Relaxed surfaces of Ti4NbN5 (I4/m)

Miller indices refer to the conventional cell with roughly a = 6.8 Å, c = 4.3 Å. A slab's termination, or an adsorbate's site, needn't be the most stable one. Unless it was free, the lattice is the bulk crystal's, which may come from another functional.

A (310) slab (20 N, 4 Nb and 16 Ti atoms), relaxed in RPBE:
40
Lattice="4.3077 0 0 2.1539 10.7843 0 0 0 21.3618" pbc="T T F"
N 4.308 4.307 7.338
N 2.154 2.105 7.384
N 2.154 6.521 7.357
N 2.154 10.773 7.35
N 4.308 8.635 7.453
Ti 2.154 0.014 7.575
Ti 4.308 2.11 7.567
Nb 2.154 4.309 7.555
Ti 4.308 6.497 7.556
Ti 2.154 8.63 7.596
Ti 2.154 6.425 9.546
N 4.307 6.466 9.539
N 2.154 0.001 9.613
Nb 4.308 0.008 9.611
Ti 2.154 2.201 9.564
N 4.307 2.206 9.6
N 2.154 4.318 9.648
Ti 4.308 4.317 9.585
N 2.154 8.576 9.587
Ti 4.308 8.614 9.652
N 2.154 2.153 11.714
N 2.154 6.469 11.749
Ti 2.154 8.641 11.71
Ti 2.154 0.045 11.816
N 4.308 0.004 11.822
Ti 4.308 2.153 11.777
Ti 2.154 4.27 11.797
N 4.308 4.265 11.762
Nb 4.308 6.462 11.751
N 4.308 8.679 11.775
Nb 2.154 2.162 13.807
Ti 4.308 4.361 13.795
Ti 2.154 6.456 13.786
Ti 4.308 8.625 13.766
Ti 2.154 10.758 13.806
N 2.154 8.62 13.909
N 4.307 2.164 14.024
N 2.154 4.366 13.978
N 4.308 6.482 14.012
N 4.308 10.734 14.005

A (310) slab with N added as an adsorbate (41 N, 8 Nb and 32 Ti atoms), relaxed in RPBE with the first 40 atoms held:
81
Lattice="8.6154 0 0 2.1539 10.7843 0 0 0 21.3618" pbc="T T F"
N 2.154 2.105 6.134
N 6.461 2.105 6.134
N 4.308 4.307 6.088
N 8.616 4.307 6.088
N 2.154 6.521 6.107
N 6.462 6.521 6.107
N 2.154 10.773 6.1
N 6.461 10.773 6.1
N 4.308 8.635 6.203
N 8.615 8.635 6.203
Ti 2.154 0.014 6.325
Ti 6.461 0.014 6.325
Ti 4.308 2.11 6.317
Ti 8.616 2.11 6.317
Nb 2.154 4.309 6.305
Nb 6.461 4.309 6.305
Ti 4.308 6.497 6.306
Ti 8.615 6.497 6.306
Ti 2.154 8.63 6.346
Ti 6.461 8.63 6.346
Ti 2.154 2.201 8.314
Ti 6.461 2.201 8.314
Ti 4.308 4.317 8.335
Ti 8.616 4.317 8.335
Ti 2.154 6.425 8.296
Ti 6.461 6.425 8.296
N 4.307 6.466 8.289
N 8.615 6.466 8.289
N 2.154 8.576 8.337
N 6.462 8.576 8.337
N 2.154 0.001 8.363
Nb 4.308 0.008 8.361
N 6.462 0.001 8.363
Nb 8.615 0.008 8.361
N 4.307 2.206 8.35
N 8.615 2.206 8.35
N 2.154 4.318 8.398
N 6.462 4.318 8.398
Ti 4.308 8.614 8.402
Ti 8.615 8.614 8.402
Ti 2.155 0.074 10.527
N 2.154 2.147 10.456
Ti 4.247 2.151 10.469
N 6.461 2.153 10.473
Ti 8.676 2.158 10.474
Ti 2.153 4.23 10.489
N 4.306 4.271 10.517
Ti 6.462 4.273 10.549
N 8.617 4.27 10.513
N 2.154 6.463 10.515
Nb 4.311 6.482 10.508
N 6.462 6.468 10.502
Nb 8.611 6.473 10.506
Ti 2.164 8.647 10.461
Ti 6.452 8.629 10.472
N 4.307 8.697 10.524
N 8.616 8.686 10.524
N 4.307 0.007 10.58
Ti 6.461 0.043 10.554
N 8.616 0.013 10.582
Nb 6.46 2.173 12.541
Ti 8.615 4.346 12.542
Ti 4.308 4.352 12.544
Ti 6.468 6.44 12.546
Ti 2.148 6.469 12.536
Ti 4.306 8.605 12.519
Ti 8.617 8.63 12.52
N 2.153 4.377 12.639
Ti 6.471 10.774 12.554
Ti 10.76 10.779 12.556
N 4.324 2.164 12.695
N 8.6 2.164 12.696
N 6.463 4.36 12.721
N 2.16 8.625 12.652
N 6.456 8.624 12.653
N 4.309 10.734 12.669
N 8.614 10.744 12.736
N 4.301 6.474 12.758
N 8.621 6.481 12.758
Nb 2.156 2.166 13.289
N 2.157 2.187 15

A (310) slab with N added as an adsorbate (41 N, 8 Nb and 32 Ti atoms), relaxed in RPBE with the first 40 atoms held:
81
Lattice="8.6154 0 0 2.1539 10.7843 0 0 0 21.3618" pbc="T T F"
N 2.154 2.105 6.134
N 6.461 2.105 6.134
N 4.308 4.307 6.088
N 8.616 4.307 6.088
N 2.154 6.521 6.107
N 6.462 6.521 6.107
N 2.154 10.773 6.1
N 6.461 10.773 6.1
N 4.308 8.635 6.203
N 8.615 8.635 6.203
Ti 2.154 0.014 6.325
Ti 6.461 0.014 6.325
Ti 4.308 2.11 6.317
Ti 8.616 2.11 6.317
Nb 2.154 4.309 6.305
Nb 6.461 4.309 6.305
Ti 4.308 6.497 6.306
Ti 8.615 6.497 6.306
Ti 2.154 8.63 6.346
Ti 6.461 8.63 6.346
Ti 2.154 2.201 8.314
Ti 6.461 2.201 8.314
Ti 4.308 4.317 8.335
Ti 8.616 4.317 8.335
Ti 2.154 6.425 8.296
Ti 6.461 6.425 8.296
N 4.307 6.466 8.289
N 8.615 6.466 8.289
N 2.154 8.576 8.337
N 6.462 8.576 8.337
N 2.154 0.001 8.363
Nb 4.308 0.008 8.361
N 6.462 0.001 8.363
Nb 8.615 0.008 8.361
N 4.307 2.206 8.35
N 8.615 2.206 8.35
N 2.154 4.318 8.398
N 6.462 4.318 8.398
Ti 4.308 8.614 8.402
Ti 8.615 8.614 8.402
Ti 2.138 0.035 10.52
Ti 4.28 2.14 10.535
Ti 8.634 2.139 10.509
N 2.153 2.154 10.498
N 6.461 2.156 10.455
Ti 2.141 4.294 10.487
N 4.298 4.266 10.512
Ti 6.455 4.273 10.532
N 8.609 4.263 10.494
N 2.154 6.477 10.496
Nb 4.308 6.464 10.513
N 6.464 6.468 10.491
Nb 8.619 6.466 10.485
Ti 6.463 8.641 10.459
Ti 2.171 8.665 10.472
N 4.316 8.68 10.521
N 8.625 8.68 10.523
N 0.003 0.003 10.595
N 4.308 0.001 10.575
Ti 6.476 0.058 10.557
Nb 6.436 2.191 12.538
Ti 4.305 4.377 12.543
Ti 8.599 4.373 12.513
Ti 6.484 6.448 12.528
Ti 2.147 6.465 12.527
Ti 4.344 8.501 12.511
Ti 8.633 8.586 12.513
Ti 6.57 10.718 12.549
Nb 2.115 2.161 12.642
N 6.49 8.6 12.647
Ti 8.596 0.009 12.651
N 8.541 2.264 12.675
N 2.151 4.327 12.682
N 6.454 4.364 12.716
N 2.177 8.61 12.657
N 4.291 2.15 12.772
N 4.308 6.453 12.776
N 8.629 6.478 12.763
N 4.433 10.641 12.846
N 8.648 10.733 12.758
N 1.561 0.528 13.843

A (310) slab (40 N, 8 Nb and 32 Ti atoms), relaxed in RPBE with the first 40 atoms held:
80
Lattice="8.6154 0 0 2.1539 10.7843 0 0 0 21.3618" pbc="T T F"
N 2.154 2.105 6.134
N 6.461 2.105 6.134
N 4.308 4.307 6.088
N 8.616 4.307 6.088
N 2.154 6.521 6.107
N 6.462 6.521 6.107
N 2.154 10.773 6.1
N 6.461 10.773 6.1
N 4.308 8.635 6.203
N 8.615 8.635 6.203
Ti 2.154 0.014 6.325
Ti 6.461 0.014 6.325
Ti 4.308 2.11 6.317
Ti 8.616 2.11 6.317
Nb 2.154 4.309 6.305
Nb 6.461 4.309 6.305
Ti 4.308 6.497 6.306
Ti 8.615 6.497 6.306
Ti 2.154 8.63 6.346
Ti 6.461 8.63 6.346
Ti 2.154 2.201 8.314
Ti 6.461 2.201 8.314
Ti 4.308 4.317 8.335
Ti 8.616 4.317 8.335
Ti 2.154 6.425 8.296
Ti 6.461 6.425 8.296
N 4.307 6.466 8.289
N 8.615 6.466 8.289
N 2.154 8.576 8.337
N 6.462 8.576 8.337
N 2.154 0.001 8.363
Nb 4.308 0.008 8.361
N 6.462 0.001 8.363
Nb 8.615 0.008 8.361
N 4.307 2.206 8.35
N 8.615 2.206 8.35
N 2.154 4.318 8.398
N 6.462 4.318 8.398
Ti 4.308 8.614 8.402
Ti 8.615 8.614 8.402
N 2.153 2.151 10.46
Ti 4.307 2.152 10.515
N 6.461 2.152 10.462
Ti 8.615 2.151 10.515
Ti 2.153 4.269 10.547
N 4.307 4.263 10.507
Ti 6.461 4.269 10.546
N 8.615 4.263 10.507
N 2.154 6.47 10.502
Nb 4.307 6.46 10.495
N 6.461 6.47 10.502
Nb 8.615 6.46 10.495
Ti 2.153 8.641 10.458
Ti 6.461 8.641 10.457
N 4.307 8.678 10.525
N 8.615 8.679 10.525
Ti 2.153 0.045 10.565
N 4.307 0.004 10.572
Ti 6.461 0.046 10.567
N 8.614 0.004 10.572
Ti 4.307 4.363 12.538
Ti 8.615 4.362 12.539
Ti 2.154 6.451 12.535
Ti 6.461 6.452 12.535
Ti 4.305 8.621 12.515
Ti 8.614 8.622 12.515
Nb 2.152 2.161 12.551
Nb 6.46 2.161 12.554
Ti 2.154 10.755 12.552
Ti 6.459 10.755 12.552
N 2.153 4.363 12.729
N 6.461 4.364 12.728
N 2.153 8.617 12.652
N 6.461 8.616 12.652
N 4.306 2.161 12.763
N 8.614 2.16 12.762
N 4.307 6.482 12.759
N 8.614 6.481 12.758
N 4.307 10.729 12.757
N 8.615 10.73 12.758

A (001) slab with N added as an adsorbate (21 N, 4 Nb and 16 Ti atoms), relaxed in RPBE with the first 20 atoms held:
41
Lattice="6.8206 0 0 0 6.8206 0 0 0 21.2416" pbc="T T F"
N 3.41 3.41 6.02
N 4.754 0.692 6.075
N 0.692 2.067 6.075
N 6.129 4.754 6.075
N 2.067 6.129 6.075
Nb 0 0 6.256
Ti 2.75 1.371 6.258
Ti 5.449 2.75 6.258
Ti 1.371 4.071 6.258
Ti 4.071 5.449 6.258
N 0 0 8.277
Ti 4.74 0.719 8.284
N 2.701 1.314 8.293
Ti 0.719 2.081 8.284
N 5.507 2.701 8.293
Nb 3.41 3.41 8.266
N 1.314 4.119 8.293
Ti 6.101 4.74 8.284
N 4.119 5.507 8.293
Ti 2.081 6.101 8.284
Ti 2.759 1.412 10.441
Ti 5.408 2.759 10.441
Ti 1.412 4.061 10.441
Ti 4.061 5.408 10.441
Nb 0 0 10.528
N 4.737 0.689 10.467
N 0.689 2.083 10.467
N 3.41 3.41 10.452
N 6.132 4.737 10.467
N 2.083 6.132 10.467
Ti 4.808 0.652 12.493
Ti 0.652 2.013 12.493
Ti 6.169 4.808 12.493
Ti 2.013 6.169 12.493
N 2.713 1.317 12.576
N 5.504 2.713 12.576
N 1.317 4.107 12.576
N 4.107 5.504 12.576
N 0 0 12.763
Nb 3.41 3.41 13.182
N 3.41 3.41 14.888

A (001) slab with N added as an adsorbate (21 N, 4 Nb and 16 Ti atoms), relaxed in RPBE with the first 20 atoms held:
41
Lattice="6.8206 0 0 0 6.8206 0 0 0 21.2416" pbc="T T F"
N 3.41 3.41 6.02
N 4.754 0.692 6.075
N 0.692 2.067 6.075
N 6.129 4.754 6.075
N 2.067 6.129 6.075
Nb 0 0 6.256
Ti 2.75 1.371 6.258
Ti 5.449 2.75 6.258
Ti 1.371 4.071 6.258
Ti 4.071 5.449 6.258
N 0 0 8.277
Ti 4.74 0.719 8.284
N 2.701 1.314 8.293
Ti 0.719 2.081 8.284
N 5.507 2.701 8.293
Nb 3.41 3.41 8.266
N 1.314 4.119 8.293
Ti 6.101 4.74 8.284
N 4.119 5.507 8.293
Ti 2.081 6.101 8.284
Nb 0.011 0.048 10.449
N 4.733 0.697 10.443
Ti 2.731 1.407 10.422
Ti 1.347 4.033 10.422
Ti 4.088 5.436 10.437
N 2.084 6.116 10.425
N 0.7 2.081 10.514
Ti 5.474 2.711 10.491
N 3.422 3.418 10.529
N 6.119 4.743 10.453
Ti 2.032 6.158 12.43
Ti 4.828 0.671 12.461
N 2.806 1.197 12.455
N 1.246 4.253 12.452
Ti 6.107 4.757 12.466
N 4.096 5.454 12.633
N 0.026 0.046 12.676
N 5.479 2.731 12.662
Ti 0.842 2.125 12.832
Nb 3.284 3.352 12.861
N 2.118 2.781 14.209

A (001) slab (20 N, 4 Nb and 16 Ti atoms), relaxed in RPBE with the first 20 atoms held:
40
Lattice="6.8206 0 0 0 6.8206 0 0 0 21.2416" pbc="T T F"
N 3.41 3.41 6.02
N 4.754 0.692 6.075
N 0.692 2.067 6.075
N 6.129 4.754 6.075
N 2.067 6.129 6.075
Nb 0 0 6.256
Ti 2.75 1.371 6.258
Ti 5.449 2.75 6.258
Ti 1.371 4.071 6.258
Ti 4.071 5.449 6.258
N 0 0 8.277
Ti 4.74 0.719 8.284
N 2.701 1.314 8.293
Ti 0.719 2.081 8.284
N 5.507 2.701 8.293
Nb 3.41 3.41 8.266
N 1.314 4.119 8.293
Ti 6.101 4.74 8.284
N 4.119 5.507 8.293
Ti 2.081 6.101 8.284
N 4.727 0.707 10.449
Ti 2.698 1.334 10.447
N 0.707 2.093 10.449
Ti 5.486 2.698 10.447
Ti 1.334 4.122 10.447
N 6.114 4.727 10.449
Ti 4.122 5.486 10.447
N 2.093 6.114 10.449
Nb 0 0 10.475
N 3.41 3.41 10.464
Ti 4.784 0.655 12.479
Ti 0.655 2.037 12.479
Nb 3.41 3.41 12.482
Ti 6.166 4.784 12.479
Ti 2.037 6.166 12.479
N 0 0 12.725
N 2.721 1.344 12.661
N 5.477 2.721 12.661
N 1.344 4.099 12.661
N 4.099 5.477 12.661
